Relaxed surfaces of In13N8 (R3m)

Miller indices refer to the conventional cell with roughly a = 3.5 Å, c = 105.3 Å. A slab's termination, or an adsorbate's site, needn't be the most stable one. Unless it was free, the lattice is the bulk crystal's, which may come from another functional.

A (0001) slab (13 In and 8 N atoms), relaxed in r2SCAN+rVV10 with the first 17 atoms held:
21
Lattice="3.5227 0 0 -1.7614 3.0508 0 0 0 47.4974" pbc="T T F"
N 0 2.034 11.86
In 0 0 12.572
N 0 0 14.73
In 0 2.034 15.436
N 0 2.034 17.595
In 0 0 18.301
N 0 0 20.46
In 0 2.034 21.164
N 0 2.034 23.325
In 0 0 24.027
N 0 0 26.189
In 0 2.034 26.89
N 0 2.034 29.052
In 0 0 29.754
N 0 0 31.918
In 0 2.034 32.659
In 0 2.034 35.536
In 0 0 7.252
In 0 2.034 9.691
In 1.761 1.017 37.898
In 0 0 40.464

A (10-14) slab (52 In and 32 N atoms), relaxed in r2SCAN+rVV10 with the first 31 atoms held:
84
Lattice="3.5227 0 0 0 35.9198 0 0 0 26.9626" pbc="T T F"
N 1.761 10.785 11.499
N 0 19.437 11.536
In 1.761 28.325 11.546
In 1.761 8.639 11.743
In 0 17.289 11.781
N 1.761 5.092 12.148
N 0 13.746 12.185
In 0 30.87 12.28
In 1.761 2.947 12.392
In 0 11.6 12.429
N 0 8.054 12.833
In 1.761 33.5 13.004
In 0 5.909 13.078
N 0 22.514 13.232
N 0 2.356 13.483
In 0 20.364 13.477
In 0 0.186 13.73
In 1.761 26.225 13.833
N 0 16.822 13.881
In 0 14.675 14.126
In 1.761 23.366 14.159
N 0 11.13 14.53
N 1.761 19.783 14.567
In 0 28.671 14.578
In 0 8.985 14.774
In 1.761 17.634 14.812
N 0 5.437 15.179
N 1.761 14.092 15.216
In 1.761 31.215 15.311
In 0 3.293 15.423
In 1.761 11.945 15.46
N 0 22.01 7.237
In 0 20.012 7.675
N 0 16.204 7.808
In 1.761 22.815 8.048
In 0 14.225 8.296
In 1.761 25.717 8.374
N 0 10.473 8.462
N 1.761 19.15 8.479
In 1.761 16.986 8.645
In 0 28.162 8.646
In 0 8.491 8.916
N 0 4.704 9.13
N 1.761 13.399 9.14
In 1.761 11.248 9.317
In 1.761 30.661 9.415
In 0 2.727 9.592
N 1.761 7.655 9.76
In 0 33.222 9.909
In 1.761 5.511 9.959
N 1.761 22.214 10.21
N 1.761 1.86 10.422
In 1.761 20.064 10.494
N 1.761 16.51 10.832
In 1.761 35.648 10.865
In 1.761 14.37 11.13
In 0 23.021 11.127
In 0 25.888 11.097
N 1.761 8.397 15.862
In 0 33.885 15.857
In 1.761 6.257 16.085
N 1.761 22.924 16.308
N 1.761 2.641 16.459
In 1.761 20.763 16.586
In 1.761 0.509 16.669
In 0 23.974 16.949
N 1.761 17.15 16.963
In 0 26.875 16.97
In 1.761 15.007 17.253
N 1.761 11.406 17.611
In 0 18.155 17.587
N 0 20.193 17.587
In 1.761 29.328 17.784
In 1.761 9.263 17.914
N 1.761 5.619 18.218
In 0 12.402 18.252
N 0 14.438 18.253
In 0 31.986 18.288
In 1.761 3.461 18.526
In 0 6.613 18.871
N 0 8.652 18.888
In 1.761 34.544 19.025
N 0 2.832 19.456
In 0 0.908 20.145

A (01-12) slab (52 In and 32 N atoms), relaxed in r2SCAN+rVV10 with the first 34 atoms held:
84
Lattice="3.5227 0 0 0 35.7466 0 0 0 28.1025" pbc="T T F"
In 0 5.59 11.394
N 0 7.745 11.517
In 0 11.309 11.72
N 0 13.466 11.843
In 1.761 30.499 11.795
In 0 17.026 12.046
N 0 19.184 12.169
In 0 22.785 12.374
In 0 25.657 12.538
In 0 32.968 12.954
In 0 2.615 13.262
N 0 4.769 13.384
In 0 8.334 13.588
N 0 10.49 13.71
In 1.761 27.942 13.686
In 0 14.052 13.913
N 0 16.209 14.036
In 1.761 35.412 14.112
N 1.761 1.846 14.236
In 0 19.769 14.239
In 1.761 5.417 14.44
N 0 21.929 14.362
N 1.761 7.572 14.563
In 1.761 11.135 14.766
In 0 30.325 14.841
N 1.761 13.292 14.889
In 1.761 16.852 15.092
N 1.761 19.011 15.215
In 1.761 22.611 15.42
In 1.761 25.484 15.584
In 1.761 32.794 16
In 1.761 2.441 16.308
N 1.761 4.596 16.43
In 1.761 8.16 16.633
N 0 5.032 7.327
In 0 3.007 7.488
N 0 10.85 7.623
In 0 8.821 7.758
N 0 16.623 7.945
In 0 14.591 8.089
N 1.761 2.016 8.159
In 1.761 35.569 8.168
In 1.761 5.708 8.264
N 0 22.423 8.354
N 1.761 7.857 8.453
In 0 20.383 8.457
In 1.761 11.486 8.583
N 1.761 13.633 8.78
In 1.761 17.248 8.907
N 1.761 19.404 9.111
In 1.761 23.087 9.286
In 1.761 25.928 9.885
In 1.761 33.078 9.901
In 1.761 2.774 10.275
N 1.761 4.924 10.35
In 1.761 8.527 10.576
In 0 28.243 10.622
N 1.761 10.677 10.661
In 1.761 14.256 10.908
N 1.761 16.414 10.981
In 0 35.532 11.137
N 0 1.966 11.192
In 1.761 19.98 11.247
N 1.761 22.145 11.327
In 0 27.862 16.644
N 1.761 10.302 16.789
In 1.761 13.856 17.051
N 1.761 16.016 17.128
N 0 1.658 17.166
In 0 5.453 17.262
In 1.761 19.624 17.369
In 0 35.372 17.361
N 1.761 21.801 17.457
N 0 7.462 17.568
In 0 11.14 17.613
In 1.761 30.257 17.776
In 0 16.891 17.921
N 0 13.148 17.959
N 0 18.901 18.266
In 0 22.725 18.255
In 0 25.585 18.617
In 0 32.798 18.822
In 1.761 27.834 19.734
In 0 30.367 20.671

A (0001) slab (13 In and 8 N atoms), relaxed in r2SCAN+rVV10 with the first 16 atoms held:
21
Lattice="3.5227 0 0 -1.7614 3.0508 0 0 0 47.5224" pbc="T T F"
N 1.761 1.017 12.224
In 0 0 12.93
N 0 0 15.089
In 1.761 1.017 15.794
N 1.761 1.017 17.954
In 0 0 18.658
N 0 0 20.818
In 1.761 1.017 21.521
N 1.761 1.017 23.682
In 0 0 24.384
N 0 0 26.546
In 1.761 1.017 27.248
N 1.761 1.017 29.411
In 0 0 30.153
In 0 0 33.03
In 0 2.034 35.376
In 0 0 7.161
N 0 0 9.361
In 1.761 1.017 10.065
In 1.761 1.017 37.816
In 0 0 40.323

A (10-17) slab (52 In and 32 N atoms), relaxed in r2SCAN+rVV10 with the first 42 atoms held:
84
Lattice="3.5227 0 0 -1.7614 36.3917 0 0 0 28.6634" pbc="T T F"
In 0 4.639 11.391
In 1.761 30.043 11.509
In 0 13.462 11.705
N 1.761 18.588 11.72
In 0 32.725 12.011
N 0 1.132 12.091
In 1.761 16.468 12.143
N 0 9.963 12.403
In 1.761 35.381 12.518
In 0 7.845 12.825
N 1.761 12.971 12.84
N 1.761 21.796 13.154
In 1.761 10.852 13.263
In 0 25.544 13.443
N 0 4.344 13.524
In 1.761 19.674 13.577
In 0 2.227 13.946
N 1.761 7.352 13.961
In 0 22.722 14.006
In 1.761 28.043 13.982
N 1.761 16.178 14.274
In 1.761 5.235 14.383
In 0 30.64 14.501
In 1.761 14.058 14.697
N 0 19.185 14.711
In 1.761 33.321 15.003
N 1.761 1.728 15.082
In 0 17.065 15.134
N 1.761 10.56 15.395
In 0 35.978 15.51
In 1.761 8.442 15.817
N 0 13.568 15.832
N 0 22.393 16.146
In 0 11.449 16.254
In 1.761 26.14 16.435
N 1.761 4.941 16.516
In 0 20.271 16.569
In 1.761 2.824 16.938
N 0 7.949 16.953
In 1.761 23.319 16.998
In 0 28.64 16.973
N 0 16.774 17.266
N 1.761 20.758 7.209
In 1.761 18.808 7.819
In 0 21.639 7.94
In 0 24.535 8.175
N 1.761 15.036 8.269
In 1.761 27.048 8.315
N 0 18.018 8.697
In 0 29.746 8.799
In 1.761 13.098 8.897
In 0 15.879 9.052
N 1.761 9.39 9.385
N 0 12.345 9.808
In 1.761 7.452 10.005
In 0 10.22 10.184
N 0 21.214 10.154
N 1.761 3.826 10.55
In 0 19.106 10.62
In 1.761 24.933 10.798
N 0 6.733 10.939
In 1.761 22.086 11.003
In 0 27.44 11.046
In 1.761 1.893 11.153
N 0 15.592 11.268
In 0 5.829 17.352
In 1.761 31.242 17.429
N 1.761 19.85 17.663
In 0 14.664 17.769
In 1.761 17.816 17.855
N 0 2.299 18.008
In 0 33.843 17.963
In 0 0.153 18.243
N 0 11.111 18.446
N 1.761 14.194 18.821
In 0 8.998 18.918
In 1.761 12.162 18.993
N 0 5.381 19.546
N 1.761 8.47 19.94
In 0 3.251 20.015
In 1.761 6.439 20.094
In 1.761 34.423 20.659
N 1.761 2.614 20.956
In 1.761 0.565 21.078

A (10-11) slab (52 In and 32 N atoms), relaxed in r2SCAN+rVV10 with the first 33 atoms held:
84
Lattice="3.5227 0 0 -1.7614 35.7032 0 0 0 26.2986" pbc="T T F"
In 1.761 33.443 10.924
In 1.761 26.123 11.133
In 1.761 23.247 11.215
N 1.761 19.642 11.318
In 1.761 17.481 11.379
In 1.761 11.757 11.542
N 1.761 13.916 11.481
N 1.761 8.189 11.644
In 1.761 6.032 11.705
N 1.761 2.457 11.807
In 1.761 0.274 11.87
In 0 28.497 12.083
In 1.761 30.97 13.03
In 1.761 20.401 13.331
N 1.761 22.564 13.269
N 1.761 16.837 13.432
In 1.761 14.677 13.494
N 1.761 11.111 13.595
In 1.761 8.952 13.657
In 1.761 3.226 13.82
N 1.761 5.384 13.759
In 0 33.53 13.974
In 0 26.21 14.183
In 0 23.334 14.264
In 0 17.568 14.429
N 0 19.729 14.367
N 0 14.003 14.53
In 0 11.844 14.592
N 0 8.276 14.694
In 0 6.118 14.755
In 0 0.361 14.919
N 0 2.544 14.857
In 1.761 28.584 15.132
N 1.761 22.581 7.246
N 1.761 16.747 7.327
N 1.761 10.975 7.493
In 1.761 20.554 7.524
In 1.761 14.734 7.646
In 0 33.566 7.609
N 1.761 5.164 7.681
In 1.761 8.965 7.802
In 1.761 3.159 7.999
In 0 23.318 8.12
In 0 17.453 8.23
N 0 19.622 8.246
In 0 11.682 8.402
N 0 13.838 8.414
In 0 26.248 8.45
In 0 5.912 8.564
N 0 8.064 8.574
N 0 2.229 8.757
In 0 0.06 8.915
In 1.761 28.629 9.132
In 0 31.147 9.526
N 0 22.526 10.222
In 0 20.36 10.332
N 0 16.787 10.368
N 0 11.041 10.539
In 0 14.629 10.483
In 0 8.891 10.641
N 0 5.303 10.704
In 0 3.161 10.81
In 0 31.165 16.033
N 0 22.71 16.369
N 0 16.906 16.531
In 0 20.53 16.461
In 0 14.746 16.637
N 0 11.14 16.689
N 0 5.337 16.845
In 0 8.983 16.806
In 0 3.165 16.973
In 1.761 23.685 17.105
In 1.761 33.782 17.079
In 1.761 17.851 17.242
In 1.761 26.565 17.349
In 1.761 12.073 17.416
N 1.761 19.883 17.413
In 1.761 6.281 17.569
N 1.761 14.102 17.59
N 1.761 8.31 17.738
N 1.761 2.427 17.842
In 1.761 0.399 18.087
In 0 28.912 18.222
In 1.761 31.412 19.043

A (01-15) slab (52 In and 32 N atoms), relaxed in r2SCAN+rVV10 with the first 43 atoms held:
84
Lattice="3.5227 0 0 1.7614 36.0491 0 0 0 28.9843" pbc="T T F"
In 3.523 24.926 11.416
In 1.761 4.597 11.601
In 3.523 13.245 11.806
N 1.761 6.734 11.906
N 3.523 15.385 12.111
In 1.761 10.267 12.409
In 3.523 32.175 12.449
In 3.523 18.914 12.614
N 1.761 12.406 12.714
In 1.761 27.105 12.753
N 3.523 21.057 12.919
In 1.761 1.474 13.211
In 1.761 15.936 13.217
N 1.761 3.611 13.515
N 1.761 18.077 13.522
In 1.761 34.513 13.809
In 1.761 7.145 14.019
In 1.761 21.647 14.03
N 3.523 0.626 14.117
In 3.523 29.382 14.105
N 1.761 9.283 14.323
In 1.761 24.495 14.436
In 3.523 4.166 14.621
In 1.761 12.815 14.826
N 3.523 6.303 14.926
N 1.761 14.955 15.131
In 3.523 9.837 15.429
In 1.761 31.745 15.469
In 1.761 18.484 15.634
N 3.523 11.976 15.734
In 3.523 26.675 15.774
N 1.761 20.626 15.939
In 3.523 1.044 16.231
In 3.523 15.506 16.237
N 3.523 3.18 16.535
N 3.523 17.646 16.542
In 3.523 34.083 16.829
In 3.523 6.715 17.039
N 1.761 0.196 17.137
In 3.523 21.217 17.051
In 1.761 28.952 17.125
N 3.523 8.853 17.343
In 3.523 24.065 17.456
In 1.761 2.344 7.494
N 1.761 4.376 7.497
In 1.761 35.161 7.876
N 3.523 1.302 8.08
In 1.761 8.099 8.237
N 1.761 10.133 8.267
In 3.523 4.967 8.491
N 3.523 7.09 8.861
In 1.761 13.798 9.014
N 1.761 15.835 9.072
In 3.523 10.674 9.285
In 1.761 32.572 9.46
N 3.523 12.8 9.642
In 1.761 19.472 9.838
N 1.761 21.51 9.934
In 3.523 16.346 10.103
In 3.523 1.883 10.249
N 3.523 4.018 10.504
N 3.523 18.478 10.456
In 3.523 22.074 10.928
In 3.523 34.89 10.851
In 3.523 7.588 11.033
N 1.761 1.006 11.094
In 1.761 29.83 11.13
N 3.523 9.723 11.296
In 1.761 3.959 17.441
N 1.761 5.941 17.909
In 3.523 12.352 17.934
N 3.523 14.497 18.195
In 1.761 9.603 18.255
In 3.523 31.384 18.432
In 3.523 18.055 18.735
In 1.761 26.344 18.69
N 1.761 11.571 18.782
N 3.523 20.211 18.992
In 1.761 15.293 19.065
N 1.761 17.268 19.575
In 1.761 21.032 19.897
In 3.523 28.779 20.106
In 1.761 23.824 20.467
In 3.523 26.088 21.595

A (01-18) slab (52 In and 32 N atoms), relaxed in r2SCAN+rVV10 with the first 49 atoms held:
84
Lattice="3.5227 0 0 0 36.6042 0 0 0 29.3588" pbc="T T F"
In 1.761 6.105 11.418
N 0 20.059 11.47
In 0 3.086 11.773
N 1.761 17.04 11.824
In 1.761 26.101 11.804
N 1.761 8.21 11.898
In 0 31.179 11.918
N 0 5.191 12.252
In 1.761 20.556 12.626
In 1.761 11.688 12.691
In 0 8.671 13.046
In 0 36.445 13.119
N 1.761 13.795 13.171
In 1.761 23.361 13.265
In 0 28.259 13.339
N 0 10.777 13.526
In 1.761 33.396 13.467
N 0 1.946 13.599
In 1.761 17.272 13.963
N 1.761 35.526 13.952
In 0 14.254 14.318
In 0 5.427 14.392
N 1.761 19.381 14.444
In 1.761 2.408 14.747
N 0 16.362 14.799
In 0 25.423 14.778
N 0 7.532 14.872
In 1.761 30.501 14.893
N 1.761 4.513 15.227
In 0 19.878 15.6
In 0 11.01 15.665
In 1.761 7.993 16.02
N 0 13.117 16.145
In 1.761 35.767 16.093
In 0 22.683 16.24
In 1.761 27.581 16.313
In 0 32.718 16.441
N 1.761 10.099 16.5
N 1.761 1.268 16.573
In 0 16.593 16.938
N 0 34.848 16.927
In 1.761 13.576 17.293
In 1.761 4.748 17.367
N 0 18.703 17.419
In 0 1.73 17.722
N 1.761 6.854 17.847
N 1.761 15.683 17.773
In 1.761 24.745 17.753
In 0 29.822 17.867
In 0 1.162 7.491
In 1.761 34.517 7.585
N 0 3.187 7.657
N 1.761 0.077 7.993
In 1.761 3.701 8.693
In 0 6.859 8.693
N 0 8.88 8.917
In 1.761 31.824 9.028
N 1.761 5.792 9.217
In 1.761 9.338 9.977
In 0 12.492 9.968
In 1.761 0.491 10.2
N 0 14.518 10.197
In 1.761 28.918 10.412
N 1.761 11.433 10.495
In 0 34.018 10.541
N 1.761 2.597 10.626
N 0 36.146 10.971
In 0 18.051 11.246
In 1.761 14.944 11.269
N 0 3.782 18.051
In 1.761 19.266 18.496
In 1.761 10.313 18.729
In 0 7.541 18.811
N 1.761 12.43 19.172
In 1.761 22.06 19.154
In 0 27.069 19.27
N 0 9.456 19.499
In 1.761 15.984 19.994
In 0 13.188 20.084
N 1.761 18.128 20.387
In 0 24.349 20.628
N 0 15.114 20.751
In 0 18.948 21.3
In 0 21.779 21.977

A (1 0 -1 10) slab (52 In and 32 N atoms), relaxed in r2SCAN+rVV10 with the first 50 atoms held:
84
Lattice="3.5227 0 0 0 37.1093 0 0 0 30.2285" pbc="T T F"
N 0 16.617 11.688
N 1.761 4.762 11.894
N 1.761 19.65 11.881
N 0 7.795 12.086
In 0 14.539 12.28
In 1.761 2.686 12.485
In 1.761 17.571 12.473
In 0 5.719 12.678
In 0 26.722 13.038
N 1.761 22.963 13.052
N 0 11.108 13.257
In 1.761 29.257 13.373
N 1.761 14.142 13.45
In 1.761 20.882 13.645
N 0 2.28 13.658
In 0 31.887 13.681
In 0 9.031 13.849
In 0 23.955 13.826
In 1.761 12.064 14.042
In 1.761 34.6 13.965
In 0 0.18 14.257
N 1.761 17.453 14.622
N 0 5.598 14.828
N 0 20.486 14.815
N 1.761 8.631 15.02
In 1.761 15.375 15.214
In 0 3.522 15.419
In 0 18.407 15.407
In 1.761 6.555 15.612
N 0 23.799 15.986
In 1.761 27.558 15.972
N 1.761 11.944 16.191
In 0 30.093 16.307
N 0 14.978 16.384
N 1.761 3.116 16.592
In 0 21.718 16.579
In 1.761 32.723 16.615
In 1.761 9.867 16.783
In 1.761 24.791 16.76
In 0 35.436 16.899
In 0 12.9 16.976
In 1.761 1.016 17.191
N 0 18.289 17.556
N 1.761 21.322 17.749
N 1.761 6.434 17.762
N 0 9.467 17.954
In 0 16.211 18.148
In 1.761 19.243 18.341
In 1.761 4.358 18.353
In 0 7.391 18.546
N 1.761 21.5 7.223
In 0 22.439 7.876
In 1.761 19.602 7.987
In 0 25.375 8.073
In 1.761 28.065 8.058
In 0 30.877 8.359
N 1.761 15.86 8.742
N 0 18.876 8.922
In 1.761 13.974 9.514
In 0 16.765 9.451
N 0 22.193 10.118
N 1.761 10.295 10.297
N 0 13.281 10.474
In 1.761 26.048 10.561
In 0 28.728 10.703
In 0 20.117 10.753
In 1.761 23.144 10.888
In 0 11.19 11.022
In 1.761 8.414 11.077
In 1.761 31.599 11.057
N 0 12.755 19.193
N 1.761 15.869 19.271
N 0 3.889 19.459
In 1.761 13.86 19.647
In 1.761 36.136 19.686
In 0 1.759 19.815
In 0 10.678 19.826
N 0 7.097 20.767
N 1.761 10.215 20.883
In 1.761 8.206 21.216
In 0 5 21.386
N 1.761 4.412 22.363
In 0 36.9 22.39
In 1.761 2.363 22.52

A (0 1 -1 11) slab (52 In and 32 N atoms), relaxed in r2SCAN+rVV10 with the first 51 atoms held:
84
Lattice="3.5227 0 0 1.7614 37.4007 0 0 0 30.0516" pbc="T T F"
In 3.523 30.017 11.377
In 3.523 4.15 11.795
In 1.761 1.113 11.908
In 1.761 22.117 12.098
In 1.761 15.991 12.309
N 3.523 6.21 12.44
In 3.523 12.955 12.423
N 1.761 3.172 12.554
In 3.523 26.993 12.56
N 1.761 18.056 12.956
In 3.523 35.172 12.992
N 3.523 15.018 13.07
In 1.761 32.104 13.097
In 3.523 9.614 13.507
In 1.761 6.578 13.621
N 3.523 37.231 13.638
N 1.761 34.188 13.75
In 3.523 24.052 13.77
In 3.523 18.459 14.148
N 3.523 11.677 14.154
N 1.761 8.64 14.268
In 1.761 29.104 14.288
In 1.761 3.237 14.706
In 3.523 0.2 14.819
In 3.523 21.205 15.009
In 3.523 15.079 15.22
In 1.761 12.042 15.334
N 1.761 5.298 15.352
N 3.523 2.26 15.465
In 1.761 26.081 15.471
N 3.523 17.143 15.867
In 1.761 34.259 15.903
N 1.761 14.105 15.981
In 3.523 31.192 16.008
In 1.761 8.702 16.418
In 3.523 5.666 16.532
N 1.761 36.319 16.549
In 1.761 23.139 16.681
N 3.523 33.276 16.661
N 1.761 10.764 17.065
In 1.761 17.547 17.059
N 3.523 7.727 17.179
In 3.523 28.192 17.199
In 3.523 2.325 17.617
In 3.523 36.688 17.731
In 1.761 20.292 17.92
In 1.761 14.166 18.131
In 3.523 11.13 18.245
N 3.523 4.385 18.263
N 1.761 1.347 18.376
In 3.523 25.168 18.383
In 1.761 33.697 7.32
In 3.523 36.945 7.488
N 1.761 1.551 7.814
N 1.761 35.823 7.9
In 1.761 30.9 8.548
In 3.523 1.978 8.887
In 1.761 5.13 9.143
N 1.761 7.128 9.528
N 3.523 4.024 9.578
In 1.761 27.907 9.677
In 1.761 36.052 10.133
In 3.523 32.951 10.238
In 3.523 7.501 10.619
N 3.523 0.719 10.727
In 1.761 24.97 10.839
N 3.523 35.044 10.828
In 1.761 10.66 10.858
N 3.523 9.555 11.301
N 1.761 12.658 11.288
N 1.761 16.235 18.814
N 3.523 13.19 18.859
In 1.761 4.989 19.282
In 3.523 7.772 19.418
In 3.523 22.399 19.637
In 3.523 16.585 20.036
N 1.761 6.857 20.111
N 3.523 9.865 20.06
In 3.523 19.515 20.334
In 3.523 13.28 21.023
In 1.761 10.514 21.057
N 1.761 12.43 21.848
N 3.523 15.329 21.776
In 1.761 15.054 23.059
